Relaxed surfaces of La4FeIr5 (Pmna)

Miller indices refer to the conventional cell with roughly a = 5.8 Å, b = 9.9 Å, c = 7.6 Å. A slab's termination, or an adsorbate's site, needn't be the most stable one. Unless it was free, the lattice is the bulk crystal's, which may come from another functional.

A (021) slab (12 Fe, 60 Ir and 48 La atoms, net moment 0.5 μB), relaxed in r2SCAN with the first 44 atoms held:
120
Lattice="11.452 0 0 0.0382 18.1583 0 0 0 28.2119" pbc="T T F"
Ir 2.863 2.794 12.011
Ir 8.589 2.794 12.011
Fe 5.745 11.873 12.011
Fe 11.471 11.873 12.011
La 5.739 8.424 12.377
La 11.465 8.424 12.377
La 2.899 17.578 12.385
La 8.625 17.578 12.385
La 5.733 4.294 12.886
La 11.459 4.294 12.886
La 2.885 13.352 12.959
La 8.611 13.352 12.959
Ir 1.446 10.799 13.803
Ir 4.309 10.806 13.815
Ir 7.172 10.799 13.803
Ir 10.035 10.806 13.815
Ir 1.427 1.821 13.955
Ir 4.29 1.82 13.953
Ir 7.153 1.821 13.955
Ir 10.016 1.82 13.953
Fe 2.873 8.731 14.106
Fe 8.599 8.731 14.106
Ir 5.755 17.81 14.106
Ir 11.481 17.81 14.106
Ir 1.455 15.642 14.259
Ir 4.318 15.641 14.257
Ir 7.181 15.642 14.259
Ir 10.044 15.641 14.257
Ir 1.436 6.655 14.397
Ir 4.299 6.663 14.408
Ir 7.162 6.655 14.397
Ir 10.025 6.663 14.408
La 2.86 4.11 15.253
La 8.586 4.11 15.253
La 5.738 13.168 15.326
La 11.464 13.168 15.326
La 5.732 9.038 15.835
La 11.458 9.038 15.835
La 2.884 18.042 15.827
La 8.61 18.042 15.827
Fe 5.726 5.588 16.201
Fe 11.452 5.588 16.201
Ir 2.882 14.668 16.201
Ir 8.608 14.668 16.201
Fe 0.119 17.904 8.106
La 2.887 5.808 8.383
La 5.663 14.538 8.406
La 0.084 14.565 8.417
La 8.637 5.711 8.452
La 0.082 10.345 8.693
La 5.72 10.34 8.688
La 2.975 1.428 8.794
La 8.514 1.397 8.807
Ir 2.912 10.465 8.805
Ir 4.269 8.041 9.733
Ir 1.497 8.054 9.735
Ir 1.629 16.983 9.704
Ir 9.968 17.095 9.718
Ir 10.009 8.022 9.849
Ir 4.375 16.931 9.787
Ir 7.139 17.079 9.799
Ir 7.192 7.994 9.852
Ir 1.46 3.746 10.037
Ir 4.309 3.699 10.011
Ir 7.139 3.703 10.008
Ir 10.037 3.737 10.044
Ir 0.055 5.905 10.04
Ir 5.695 5.876 10.047
Ir 1.503 12.706 10.034
Ir 4.244 12.7 10.018
Fe 2.926 14.843 10.015
Fe 8.573 15.015 9.986
Ir 7.191 12.894 10.185
Ir 10.003 12.928 10.213
La 8.613 10.351 11.042
La 0.01 1.27 11.072
La 5.735 1.242 11.188
La 2.875 10.242 11.367
La 2.868 6.133 11.68
La 8.589 6.147 11.745
La 5.774 15.265 11.719
La 11.467 15.298 11.688
La 5.711 2.189 16.495
La 11.429 2.167 16.522
La 2.882 11.327 16.532
La 8.605 11.314 16.465
La 2.872 7.22 16.847
La 5.751 16.217 17.018
La 11.484 16.19 17.141
La 8.582 7.113 17.166
Ir 9.994 4.534 18.009
Ir 7.18 4.552 18.019
Fe 8.535 2.451 18.222
Fe 2.875 2.612 18.209
Ir 1.496 4.747 18.169
Ir 4.245 4.771 18.187
Ir 0.031 11.558 18.169
Ir 5.672 11.587 18.163
Ir 1.455 13.716 18.161
Ir 10.028 13.725 18.176
Ir 4.3 13.763 18.206
Ir 7.131 13.761 18.199
Ir 7.074 0.393 18.415
Ir 4.309 0.513 18.428
Ir 9.989 9.442 18.361
Ir 7.176 9.47 18.366
Ir 9.886 0.374 18.517
Ir 1.537 0.465 18.485
Ir 1.478 9.41 18.476
Ir 4.251 9.424 18.478
Ir 2.838 6.999 19.412
La 3.003 16.099 19.412
La 8.5 16.05 19.408
La 0.026 7.097 19.501
La 5.66 7.139 19.53
La 0.066 2.891 19.799
La 5.638 2.936 19.802
La 2.805 11.671 19.825
La 8.576 11.75 19.761
Fe 0.047 17.712 20.108

A (010) slab (8 Fe, 40 Ir and 32 La atoms, net moment 1.1 μB), relaxed in r2SCAN with the first 40 atoms held:
80
Lattice="9.4673 0 0 -2.5641 9.1375 0 0 0 33.9196" pbc="T T F"
La 2.286 1.857 12.808
La 5.9 2.711 12.808
La 5.737 6.426 12.808
La -0.116 7.28 12.808
Ir 7.1 0 13.522
Ir -0.641 2.284 13.508
Ir 1.085 4.569 13.522
Ir 2.811 6.853 13.508
Fe 0 0 14.417
Fe 4.734 0 14.417
Fe -1.282 4.569 14.417
Fe 3.452 4.569 14.417
Ir 2.367 0 15.313
Ir 4.093 2.284 15.326
Ir 5.818 4.569 15.313
Ir -1.923 6.853 15.326
La 7.019 1.857 16.026
La 1.166 2.711 16.026
La 1.004 6.426 16.026
La 4.618 7.28 16.026
La 4.13 0.465 17.894
La 4.055 4.104 17.894
La 7.582 5.034 17.894
La -1.961 8.672 17.894
Ir 7.1 0 18.376
Ir -0.641 2.284 18.378
Ir 1.085 4.569 18.376
Ir 2.811 6.853 18.378
Ir 1.726 2.284 19.454
Ir 6.459 2.284 19.454
Ir 0.444 6.853 19.454
Ir 5.177 6.853 19.454
Ir 2.367 0 20.531
Ir 4.093 2.284 20.529
Ir 5.818 4.569 20.531
Ir -1.923 6.853 20.529
La 8.864 0.465 21.014
La -0.679 4.104 21.014
La 2.848 5.034 21.014
La 2.773 8.672 21.014
La 4.455 0.366 7.811
La 3.73 4.202 7.811
La 7.653 4.834 7.843
La -2.031 8.872 7.843
Ir 2.811 6.853 8.444
Ir -0.641 2.284 8.451
Ir 0.992 4.589 8.462
Ir 4.629 9.118 8.462
Ir 5.231 6.78 9.299
Ir 0.39 6.926 9.299
Ir 1.75 2.285 9.359
Ir 6.435 2.284 9.359
Ir 2.394 0.022 10.396
Ir 4.093 2.284 10.373
Ir 5.791 4.547 10.396
Ir -1.923 6.853 10.383
La 8.872 0.47 10.998
La -0.687 4.099 10.998
La 2.818 5.048 10.981
La 2.804 8.658 10.981
La 2.279 1.86 22.835
La 5.906 2.709 22.835
La 5.731 6.428 22.834
La -0.11 7.278 22.834
Ir 7.1 0 23.768
Ir -0.641 2.284 23.764
Ir 1.085 4.569 23.768
Ir 2.811 6.853 23.765
Fe 9.435 0.025 24.51
Fe -1.249 4.544 24.51
Fe 3.419 4.593 24.51
Fe 2.202 9.113 24.51
Ir 2.367 0 25.185
Ir 4.093 2.284 25.184
Ir 5.818 4.569 25.185
Ir -1.923 6.853 25.184
La 6.789 2.043 26.103
La 1.396 2.526 26.103
La 0.773 6.612 26.103
La 4.848 7.094 26.103

A (111) slab (12 Fe, 60 Ir and 48 La atoms), relaxed in r2SCAN with the first 40 atoms held:
120
Lattice="9.4904 0 0 2.5578 22.1132 0 0 0 27.4914" pbc="T T F"
Ir 2.373 3.609 11.972
Ir 10.13 9.301 12.047
Ir 8.397 14.666 11.972
Ir 6.664 20.358 12.047
La 7.195 8.477 12.139
La 3.729 19.533 12.139
La 8.88 2.98 12.187
La 5.413 14.036 12.187
La 10.101 6.198 12.644
La 6.635 17.255 12.644
La 2.296 0.701 12.693
La 8.32 11.758 12.693
Ir 5.385 10.933 12.785
Ir 11.409 21.99 12.785
Ir 7.118 5.569 12.859
Ir 3.652 16.625 12.859
La 5.916 0.352 13.465
La 4.134 5.823 13.474
La 2.45 11.408 13.465
La 10.159 16.88 13.474
Ir 4.106 2.668 14.048
Ir 10.13 13.725 14.048
Ir 2.373 8.35 14.117
Ir 8.397 19.406 14.117
Ir 1.733 3.65 14.492
Ir 6.478 3.65 14.492
Fe 4.745 9.178 14.492
Fe 9.49 9.178 14.492
Ir 3.012 14.706 14.492
Ir 7.757 14.706 14.492
Fe 6.024 20.235 14.492
Fe 10.769 20.235 14.492
Ir 8.851 4.631 14.936
Ir 7.118 10.006 14.867
Ir 5.385 15.688 14.936
Ir 3.652 21.063 14.867
La 8.822 1.476 15.51
La 7.041 6.947 15.519
La 5.356 12.533 15.51
La 3.574 18.004 15.519
Ir 0.263 0.308 8.031
Ir 8.011 5.763 7.962
La 3.615 10.501 7.969
Ir 6.287 11.365 8.031
Ir 4.545 16.82 7.962
La 9.639 21.557 7.969
La 5.219 5.145 8.052
La 11.243 16.201 8.052
La 8.24 2.806 8.438
La 4.774 13.863 8.438
La 6.743 8.395 8.466
La 3.276 19.452 8.466
Ir 3.951 7.662 8.735
Ir 9.975 18.719 8.735
La 1.096 7 8.828
La 7.12 18.057 8.828
Ir 5.442 1.973 8.858
Ir 1.976 13.03 8.858
La 2.487 2.066 9.064
La 8.511 13.123 9.064
Ir 0.713 4.457 10.018
Ir 6.737 15.514 10.018
Ir 8.352 10.294 10.103
Ir 4.886 21.35 10.103
Ir 3.163 5.49 10.303
Fe 1.286 11.027 10.311
Ir 9.187 16.547 10.303
Fe 7.31 22.084 10.311
Fe 9.473 0.104 10.386
Ir 7.816 5.4 10.427
Fe 6.007 11.16 10.386
Ir 4.349 16.456 10.427
Ir 7.102 0.784 10.754
Ir 5.507 6.554 10.828
Ir 3.636 11.84 10.754
Ir 2.041 17.611 10.828
La 5.331 3.355 11.278
La 3.538 8.817 11.301
La 1.865 14.412 11.278
La 9.563 19.874 11.301
Ir 5.778 1.814 16.11
Ir 4.154 7.421 16.149
Ir 2.312 12.87 16.11
Ir 10.178 18.478 16.149
La 1.15 6.591 16.296
La 7.174 17.648 16.296
La 2.795 0.949 16.423
La 8.819 12.005 16.423
La 2.495 9.851 16.75
La 8.52 20.908 16.75
La 4.061 4.286 16.857
La 10.085 15.343 16.857
Ir 1.006 3.733 16.998
Ir 8.883 9.037 16.959
Ir 7.03 14.789 16.998
Ir 5.417 20.094 16.959
La 7.57 3.972 17.77
La 4.103 15.028 17.77
La 6.128 9.597 17.909
La 2.661 20.654 17.909
Ir 7.268 0.82 18.126
Ir 6.03 6.546 18.089
Ir 3.802 11.876 18.126
Ir 2.564 17.603 18.089
Ir 9.603 1.671 18.295
Ir 6.137 12.727 18.295
Ir 4.814 1.626 18.546
Fe 3.634 7.192 18.539
Ir 10.838 12.683 18.546
Fe 9.658 18.248 18.539
Fe 8.321 7.298 18.639
Fe 4.855 18.354 18.639
Ir 1.278 7.902 18.834
Ir 7.302 18.959 18.834
Ir 2.486 2.584 18.92
Ir 8.51 13.641 18.92
La 1.565 4.937 19.66
La 7.589 15.994 19.66
La 10.405 10.443 19.769
La 6.939 21.5 19.769

A (101) slab (8 Fe, 40 Ir and 32 La atoms, net moment 0.1 μB), relaxed in r2SCAN with the first 40 atoms held:
80
Lattice="9.4904 0 0 0 10.0736 0 0 0 32.4706" pbc="T T F"
La 6.264 3.476 12.378
La 1.519 6.597 12.378
Fe 0.908 0 12.833
Fe 5.654 0 12.833
Ir 8.026 0.909 12.833
Ir 3.281 3.961 12.833
Ir 8.026 6.112 12.833
Ir 3.281 9.165 12.833
La 0.298 3.476 13.288
La 5.043 6.597 13.288
La 3.204 1.609 14.688
La 7.949 8.465 14.688
Ir 0.269 0.896 15.112
Ir 5.014 3.959 15.112
Ir 2.642 5.037 15.112
Ir 7.387 5.037 15.112
Ir 0.269 6.114 15.112
Ir 5.014 9.178 15.112
La 6.824 1.609 15.535
La 2.079 8.465 15.535
La 0.24 3.476 16.935
La 4.986 6.597 16.935
Fe 4.375 0 17.391
Fe 9.12 0 17.391
Ir 2.002 0.909 17.391
Ir 6.747 3.961 17.391
Ir 2.002 6.112 17.391
Ir 6.747 9.165 17.391
La 3.764 3.476 17.846
La 8.509 6.597 17.846
La 6.67 1.609 19.246
La 1.925 8.465 19.246
Ir 3.735 0.896 19.669
Ir 8.48 3.959 19.669
Ir 1.363 5.037 19.669
Ir 6.108 5.037 19.669
Ir 3.735 6.114 19.669
Ir 8.48 9.178 19.669
La 0.8 1.609 20.093
La 5.545 8.465 20.093
La 2.83 3.269 7.8
La 7.575 6.804 7.8
Ir 0.065 4.552 8.279
Ir 4.81 5.521 8.279
Fe 6.816 0.093 8.368
Fe 2.071 9.981 8.368
Ir 4.348 0.994 8.487
La 6.441 3.484 8.545
La 1.696 6.589 8.545
Ir 9.093 9.08 8.487
La 9.228 1.65 10.014
La 4.483 8.423 10.014
Ir 1.653 3.995 10.55
Ir 6.398 6.079 10.55
Ir 6.309 0.938 10.603
Ir 1.563 9.135 10.603
Ir 8.71 4.892 10.658
Ir 3.965 5.181 10.658
La 3.332 1.623 11.037
La 8.077 8.45 11.037
La 3.682 3.446 21.461
La 8.427 6.628 21.461
Ir 5.553 0.836 21.943
Ir 0.659 4.05 21.906
Ir 5.404 6.024 21.906
Ir 0.808 9.238 21.943
Fe 3.172 0.101 21.961
Fe 7.917 9.972 21.961
La 7.304 3.333 22.586
La 2.559 6.741 22.586
Ir 4.716 4.545 23.95
Ir 9.461 5.528 23.95
La 0.861 1.683 24.045
Ir 2.199 4.053 24.039
Ir 6.944 6.02 24.039
La 5.607 8.391 24.045
Ir 7.377 0.614 24.18
Ir 2.631 9.459 24.18
La 4.64 1.85 24.663
La 9.385 8.223 24.663

A (021) slab (12 Fe, 60 Ir and 48 La atoms), relaxed in r2SCAN with the first 40 atoms held:
120
Lattice="11.452 0 0 0.0382 18.1583 0 0 0 27.8458" pbc="T T F"
Fe 0 0 12.011
Fe 5.726 0 12.011
Ir 2.882 9.079 12.011
Ir 8.608 9.079 12.011
La 2.88 5.705 12.385
La 8.606 5.705 12.385
La 0.032 14.709 12.377
La 5.758 14.709 12.377
La 0.026 10.579 12.886
La 5.752 10.579 12.886
La 2.866 1.478 12.959
La 8.592 1.478 12.959
Ir 1.465 17.084 13.803
Ir 4.328 17.091 13.815
Ir 7.191 17.084 13.803
Ir 10.054 17.091 13.815
Ir 1.446 8.106 13.955
Ir 4.309 8.105 13.953
Ir 7.172 8.106 13.955
Ir 10.035 8.105 13.953
Ir 5.736 5.937 14.106
Ir 11.462 5.937 14.106
Fe 2.892 15.016 14.106
Fe 8.618 15.016 14.106
Ir 1.436 3.769 14.259
Ir 4.299 3.768 14.257
Ir 7.162 3.769 14.259
Ir 10.025 3.768 14.257
Ir 1.455 12.94 14.397
Ir 4.318 12.948 14.408
Ir 7.181 12.94 14.397
Ir 10.044 12.948 14.408
La 5.719 1.295 15.326
La 11.445 1.295 15.326
La 2.879 10.395 15.253
La 8.605 10.395 15.253
La 2.865 6.169 15.827
La 8.591 6.169 15.827
La 5.751 15.323 15.835
La 11.477 15.323 15.835
Fe 0.061 6.016 8.157
Fe 5.787 6.015 8.157
La 5.724 2.605 8.421
La 11.45 2.605 8.421
La 2.922 12.229 8.388
La 8.648 12.229 8.388
La 0.075 16.636 8.502
La 5.801 16.636 8.502
La 2.907 7.853 8.773
La 8.633 7.853 8.773
Ir 2.962 16.747 8.802
Ir 8.688 16.747 8.802
Ir 1.59 5.08 9.713
Ir 4.237 5.105 9.74
Ir 7.316 5.08 9.713
Ir 9.963 5.104 9.739
Ir 1.503 14.327 9.74
Ir 4.31 14.335 9.737
Ir 7.229 14.326 9.74
Ir 10.036 14.335 9.737
Ir 1.49 0.816 10.048
Ir 4.229 0.811 10.031
Ir 7.216 0.816 10.048
Ir 9.954 0.811 10.031
Fe 2.887 2.933 10.013
Fe 8.613 2.933 10.013
Ir 1.465 10.046 10.04
Ir 4.319 10.046 10.04
Ir 7.191 10.045 10.04
Ir 10.045 10.046 10.04
Ir 0.035 12.2 10.047
Ir 5.761 12.2 10.047
La 0.022 7.544 11.102
La 5.748 7.544 11.102
La 2.891 16.524 11.34
La 8.617 16.524 11.34
La 0.017 3.377 11.695
La 5.743 3.377 11.695
La 2.888 12.423 11.697
La 8.614 12.423 11.697
Ir 2.862 2.8 16.255
Ir 8.589 2.8 16.256
Fe 0.025 11.894 16.276
Fe 5.751 11.894 16.277
La 5.728 8.444 16.508
La 11.454 8.444 16.508
La 2.9 17.612 16.507
La 8.626 17.612 16.507
La 5.724 4.313 17.049
La 11.451 4.313 17.049
La 2.879 13.392 17.113
La 8.605 13.393 17.113
Ir 1.509 10.81 18.033
Ir 7.235 10.81 18.033
Ir 4.297 10.833 18.059
Ir 10.023 10.833 18.059
Ir 5.752 17.885 18.144
Ir 11.478 17.885 18.144
Ir 1.401 1.904 18.233
Ir 4.305 1.904 18.24
Ir 7.127 1.904 18.233
Ir 10.032 1.903 18.239
Fe 2.882 8.7 18.242
Fe 8.608 8.699 18.242
Ir 1.38 6.679 18.429
Ir 4.365 6.672 18.438
Ir 7.106 6.679 18.429
Ir 10.092 6.672 18.439
Ir 1.503 15.731 18.387
Ir 4.272 15.733 18.382
Ir 7.228 15.73 18.387
Ir 9.997 15.733 18.382
La 5.727 13.474 19.337
La 11.454 13.476 19.337
La 2.858 4.415 19.398
La 8.584 4.414 19.398
La 2.838 0.032 19.798
La 8.564 0.032 19.798
La 5.73 9.188 19.814
La 11.456 9.188 19.814

A (141) slab (12 Fe, 60 Ir and 48 La atoms, net moment 0.5 μB), relaxed in r2SCAN with the first 49 atoms held:
120
Lattice="9.4904 0 0 -4.3747 20.8285 0 0 0 29.5022" pbc="T T F"
Ir 2.373 1.916 12.083
Ir 4.93 12.411 12.229
La 0.668 6.781 12.406
La 0.108 10.448 12.513
Ir -1.548 15.278 12.706
Ir 5.385 4.952 12.865
La 3.729 9.707 12.923
Fe -2.187 12.85 13.024
Fe 2.558 12.85 13.024
La 1.387 15.994 13.125
Ir -0.269 20.749 13.183
Ir 6.664 10.423 13.342
La 5.008 15.252 13.535
La 4.448 18.919 13.643
Ir 0.185 13.29 13.82
Ir 7.118 2.956 13.966
Ir 1.733 0.441 14.126
Ir 6.478 0.441 14.126
La -1.519 18.122 14.083
La 0.611 3.589 14.17
Ir 1.464 18.755 14.287
Ir -1.094 8.421 14.433
La 4.134 2.792 14.61
La 3.574 6.459 14.718
Ir 1.918 11.289 14.91
Ir 8.851 0.963 15.069
La 7.195 5.718 15.127
Fe 1.279 8.861 15.228
Fe 6.024 8.861 15.228
La 4.853 12.005 15.33
Ir 3.197 16.76 15.387
Ir 0.639 6.433 15.547
La -1.017 11.263 15.739
La -1.577 14.93 15.847
Ir 3.652 9.301 16.024
Ir -3.281 19.796 16.17
La 1.947 14.133 16.287
Ir 0.825 17.281 16.331
Ir 5.57 17.281 16.331
La -0.298 20.429 16.374
Ir 4.93 14.766 16.491
Ir 2.373 4.432 16.637
La 3.226 19.632 16.814
La 7.041 2.47 16.922
Ir 5.385 7.3 17.114
La 1.171 1.729 17.332
Ir -1.548 17.802 17.274
Fe 0 4.872 17.433
Fe 4.745 4.872 17.433
La 2.464 18.395 8.191
Ir -2.064 20.318 8.229
La -2.904 17.806 8.429
La 8.011 3.181 8.628
Fe 4.791 0.034 8.703
Ir 5.349 2.54 8.694
Fe 5.074 20.792 8.719
La 1.43 6.585 8.993
La 2.447 2.333 9.124
Ir 6.678 7.722 9.165
Ir -0.15 18.483 9.152
Ir 7.13 0.427 9.457
La 5.246 5.366 9.719
La 3.03 11.406 9.692
Ir 0.278 10.925 9.809
Ir -0.458 8.395 9.881
Ir -1.109 5.833 9.95
Ir 4.577 8.772 10.074
La 6.761 10.638 10.18
Ir 1.451 16.442 10.161
La 5.829 14.428 10.348
Ir 4.428 19.127 10.358
La 0.248 13.74 10.556
Ir 1.989 8.856 10.666
Ir 0.702 3.946 10.762
Fe 3.807 16.796 10.778
Fe -0.944 16.801 10.853
La -2.107 19.974 11.019
Ir 3.088 14.384 11.123
La 5.336 2.133 11.432
Ir -3.322 17.19 11.443
La 1.557 19.254 11.411
Ir 3.588 6.905 11.684
La 8.883 1.355 11.778
Ir 7.743 4.25 11.828
Ir 2.89 4.466 12.008
La 6.648 7.553 12.051
La -1.305 7.954 17.607
Ir 6.639 12.773 17.59
Ir 4.125 2.531 17.787
La 2.388 7.239 17.913
La 1.775 10.897 17.996
Ir 7.069 5.234 18.376
La 5.287 10.139 18.361
Ir 0.323 15.911 18.449
Ir -0.504 13.402 18.527
Ir 4.362 13.454 18.63
La 3.275 16.34 18.69
Ir 5.849 0.487 18.821
Ir -1.151 10.957 18.919
La -2.488 15.6 18.983
La -3.403 19.433 19.175
Ir -0.695 3.304 19.294
Ir 1.86 13.782 19.288
Fe 3.494 0.885 19.479
Fe 8.223 0.863 19.568
La 0.515 18.555 19.616
Ir 3.188 19.223 19.572
Ir 0.445 8.91 19.827
La 2.177 4.037 19.874
Ir 1.163 1.333 20.077
La 6.086 3.028 20.206
La 5.201 7.038 20.249
Ir 3.354 11.796 20.294
Ir 7.334 9.005 20.358
Ir 2.918 9.237 20.411
Ir 2.179 6.751 20.629
La 6.272 12.413 20.783
La -0.593 6.424 20.85
La 0.806 11.562 21.181
Ir 5.212 10.06 21.261

A (121) slab (8 Fe, 40 Ir and 32 La atoms, net moment 0.2 μB), relaxed in r2SCAN with the first 30 atoms held:
80
Lattice="9.4904 0 0 2.5578 13.5854 0 0 0 29.0585" pbc="T T F"
Ir 3.012 12.733 12.18
Ir 7.757 12.733 12.18
La 5.356 10.353 12.485
Ir 8.851 6.605 12.781
La 2.296 7.418 12.945
Ir 5.385 13.532 12.903
Ir 2.373 10.407 13.148
La 8.88 9.742 13.16
Ir 5.839 3.738 13.26
La 5.916 6.849 13.573
Fe 3.466 4.412 13.87
Fe 8.211 4.412 13.87
La 1.017 1.974 14.166
Ir 1.094 5.086 14.48
Ir 7.118 12.002 14.591
La 10.101 12.667 14.579
La 4.637 1.405 14.794
Ir 4.106 8.876 14.836
Ir 7.572 2.218 14.958
La 4.134 12.056 15.254
Ir 6.478 9.675 15.559
Ir 11.224 9.675 15.559
La 8.822 7.295 15.865
Ir 2.827 3.547 16.16
La 5.762 4.36 16.325
Ir 8.851 10.474 16.282
La 2.855 6.684 16.54
Ir 5.839 7.349 16.527
Ir 9.305 0.68 16.639
La 9.382 3.791 16.953
La 9.911 5.285 7.847
Ir 7.211 4.731 8.109
La 7.026 7.613 8.129
Ir 9.827 8.237 8.34
Ir 4.177 1.485 8.523
La 4.18 4.681 8.54
La 8.45 0.305 8.725
Ir 6.506 2.362 9.005
Ir 2.105 2.799 9.052
Ir 8.99 2.969 9.497
La 8.324 10.584 9.502
Ir 5.447 9.806 9.67
La 5.364 12.898 9.749
Ir 2.341 6.886 9.907
Ir 8.454 13.537 9.885
La 2.486 9.815 9.961
Fe 4.745 7.521 10.497
Fe 9.467 7.474 10.548
La 7.096 5.046 10.829
Ir 1.066 1.354 11.031
Ir 7.134 8.139 11.165
La 4.141 2.196 11.291
Ir 10.203 11.902 11.333
La 1.289 4.52 11.375
Ir 4.156 5.367 11.619
La 7.655 1.503 11.873
Fe 2.261 1.431 17.331
Fe 6.944 1.404 17.282
La 7.114 12.559 17.451
Ir 10.496 8.955 17.939
La 4.176 9.601 18.008
Ir 4.589 2.058 18.061
La 10.705 11.936 18.121
Ir 7.5 5.932 18.167
Ir 4.145 12.867 18.279
Ir 4.907 6.277 18.789
Ir 9.926 6.585 18.782
La 7.656 8.925 18.775
La 2.723 4.343 19.253
Ir 6.39 0.448 19.528
Ir 2.797 7.503 19.473
Ir 9.279 4.204 19.675
La 9.217 1.333 19.843
Ir 6.095 11.395 19.821
La 6.455 3.949 19.924
Fe 3.699 11.832 20.419
La 3.704 0.511 20.459
Fe 8.399 11.797 20.555
La 11.054 9.429 20.856
Ir 10.846 12.294 20.855

A (123) slab (12 Fe, 60 Ir and 48 La atoms, net moment 0.3 μB), relaxed in r2SCAN with the first 46 atoms held:
120
Lattice="13.84 0 0 2.5783 15.0325 0 0 0 28.9506" pbc="T T F"
La 6.858 0.139 12.174
La 11.821 2.696 12.364
Fe 6.455 3.47 12.381
La 1.09 4.243 12.398
Fe 14.664 10.986 12.381
La 6.052 6.8 12.588
Ir 9.922 0.2 12.753
Ir 11.344 7.815 12.829
Ir 5.335 11.773 12.981
Ir 4.167 4.347 13.05
La 9.404 5.288 13.195
La 14.296 7.792 13.344
Ir 0.724 1.085 13.428
Ir 8.933 8.601 13.428
La 3.569 9.41 13.512
La 8.461 11.914 13.661
Ir 13.699 12.855 13.806
Ir 12.531 5.429 13.875
Ir 6.522 9.387 14.027
Ir 5.365 1.969 14.103
La 11.814 10.401 14.268
Fe 3.201 6.216 14.475
La 2.936 12.959 14.458
Fe 11.41 13.732 14.475
La 6.045 14.506 14.492
La 8.429 2.03 14.682
Ir 14.878 10.462 14.848
Ir 13.721 3.045 14.923
Ir 7.712 7.003 15.075
Ir 9.122 14.61 15.144
La 11.781 0.518 15.289
La 2.833 3.022 15.439
Ir 11.31 3.831 15.522
Ir 5.679 11.347 15.522
La 5.946 4.64 15.606
La 10.838 7.144 15.756
Ir 2.236 8.085 15.9
Ir 1.068 0.659 15.97
Ir 8.899 4.617 16.122
Ir 10.32 12.232 16.197
La 14.19 5.632 16.363
Fe 5.578 1.446 16.57
La 5.313 8.189 16.552
Fe 13.787 8.962 16.57
La 8.422 9.736 16.587
La 13.384 12.293 16.776
Ir 9.458 1.423 8.112
La 10.393 13.68 8.32
La 12.295 1.31 8.464
Ir 3.928 2.181 8.969
Ir 11.852 6.517 9.031
La 5.187 14.837 9.032
La 6.914 2.323 9.091
La 14.645 5.916 9.084
La 10.009 4.088 9.246
Ir 13.324 13.947 9.155
Ir 10.65 11.201 9.333
Ir 1.716 3.353 9.531
Ir 7.968 14.944 9.791
Ir 12.938 3.761 9.905
Ir 6.376 7.304 9.964
La 4.348 4.943 10.078
La 12.752 9.167 10.089
Ir 14.469 11.694 10.056
La 9.514 7.66 10.151
Fe 4.071 8.145 10.303
La 3.348 11.444 10.349
Fe 9.739 0.79 10.38
Ir 7.528 4.953 10.656
Ir 0.407 1.459 10.801
Ir 8.864 12.473 10.787
Ir 1.813 9.112 10.996
La 6.932 10.1 11.042
Ir 12.08 5.738 11.407
La 11.983 12.585 11.353
Ir 6.581 13.391 11.408
La 15.092 14.222 11.46
Ir 9.968 10.083 11.64
La 3.533 1.685 11.687
Ir 8.732 2.635 11.738
Ir 4.139 14.124 11.82
Ir 2.943 6.749 12.004
Ir 3.489 5.697 16.936
Ir 4.833 13.338 17.084
Ir 11.523 9.78 17.229
Ir 10.243 2.352 17.272
La 2.849 10.752 17.291
Ir 8.164 6.688 17.541
La 7.704 13.232 17.53
Ir 16.242 14.069 17.551
La 10.795 14.879 17.659
La 13.269 2.303 17.925
Ir 4.673 3.338 17.96
Ir 5.997 10.924 18.13
Ir 13.925 14.976 18.126
Ir 12.682 7.549 18.329
La 2.96 1.006 18.587
Fe 10.516 11.619 18.564
Fe 2.451 4.279 18.654
La 10.73 4.79 18.837
Ir 5.69 0.795 18.938
La 7.485 3.306 18.872
La 2.036 7.496 18.892
Ir 13.955 4.905 19.026
Ir 7.27 8.64 19.036
Ir 14.933 12.517 19.159
Ir 4.649 9.069 19.44
Ir 9.609 1.28 19.592
La 10.152 8.375 19.766
Ir 8.363 5.937 19.929
La 5.556 6.514 19.882
La 13.317 10.162 19.94
La 4.167 12.598 19.877
Ir 9.426 13.431 19.9
Ir 2.469 10.32 19.989
Fe 12.997 6.607 20.494
La 7.91 11.124 20.591
La 12.585 13.832 20.602
Fe 7.314 14.365 20.741
Ir 10.788 11.099 20.856
